Relaxed structures from a DFT study of the reaction CH3* + H* → CH4(g) (recombinative desorption) at two bonded surface atoms (Si-CH3 and Si-H) on otherwise H-covered Si(110)

They can include metastable forms and reference structures, such as a clean host or a free molecule. Learned potentials proposed many of the starting structures, and made any amorphous part.

A slab (CH26Si60), relaxed in r2SCAN+rVV10 with the first 24 atoms held:
87
Lattice="11.5311 0 0 0 10.8716 0 0 0 25" pbc="T T F"
H 0 0.499 6
H 3.844 0.499 6
H 7.687 0.499 6
H 1.922 3.578 6
H 5.766 3.578 6
H 9.609 3.578 6
H 0 5.934 6
H 3.844 5.934 6
H 7.687 5.934 6
H 1.922 9.014 6
H 5.766 9.014 6
H 9.609 9.014 6
Si 0 1.359 7.217
Si 3.844 1.359 7.217
Si 7.687 1.359 7.217
Si 1.922 2.718 7.217
Si 5.766 2.718 7.217
Si 9.609 2.718 7.217
Si 0 6.795 7.217
Si 3.844 6.795 7.217
Si 7.687 6.795 7.217
Si 1.922 8.154 7.217
Si 5.766 8.154 7.217
Si 9.609 8.154 7.217
Si 0 -0.001 9.129
Si 3.845 0 9.129
Si 7.686 0 9.129
Si 1.923 4.078 9.128
Si 5.765 4.076 9.136
Si 9.608 4.078 9.128
Si 0 5.433 9.128
Si 3.844 5.434 9.13
Si 7.686 5.434 9.13
Si 1.922 9.514 9.129
Si 5.765 9.513 9.13
Si 9.608 9.514 9.129
Si -0.001 1.368 11.042
Si 3.846 1.362 11.046
Si 7.684 1.362 11.045
Si 1.924 2.721 11.048
Si 9.606 2.721 11.047
Si -0.001 6.791 11.046
Si 1.921 8.149 11.044
Si 5.765 8.148 11.046
Si 9.609 8.149 11.044
Si 5.765 2.723 11.065
Si 3.844 6.79 11.051
Si 7.686 6.79 11.051
Si -0.001 0.012 12.959
Si 1.922 4.077 12.97
Si 5.765 4.067 13.006
Si 9.607 4.077 12.97
Si -0.001 5.436 12.968
Si 3.846 5.434 12.976
Si 7.684 5.434 12.975
Si 1.915 9.52 12.953
Si 5.765 9.506 12.963
Si 9.614 9.52 12.953
Si 3.844 10.864 12.955
Si 7.686 10.864 12.955
Si -0.001 1.369 14.877
Si 3.852 1.354 14.861
Si 7.677 1.354 14.861
Si 1.929 2.7 14.874
Si 5.765 2.71 14.939
Si 9.6 2.7 14.874
Si -0.001 6.812 14.872
Si 3.827 6.824 14.873
Si 7.703 6.823 14.872
Si 5.765 8.147 14.882
Si 1.911 8.167 14.866
Si 9.618 8.167 14.866
H -0.001 0.488 16.085
H 3.833 0.482 16.077
H 7.697 0.481 16.077
H 1.937 3.573 16.09
H 9.592 3.573 16.09
H 0 5.947 16.092
H 3.784 5.968 16.097
H 7.745 5.966 16.096
H 1.909 9.04 16.08
H 5.765 9.027 16.091
H 9.619 9.04 16.08
H 5.763 4.764 16.394
C 5.765 3.69 16.566
H 4.881 3.443 17.157
H 6.651 3.446 17.155
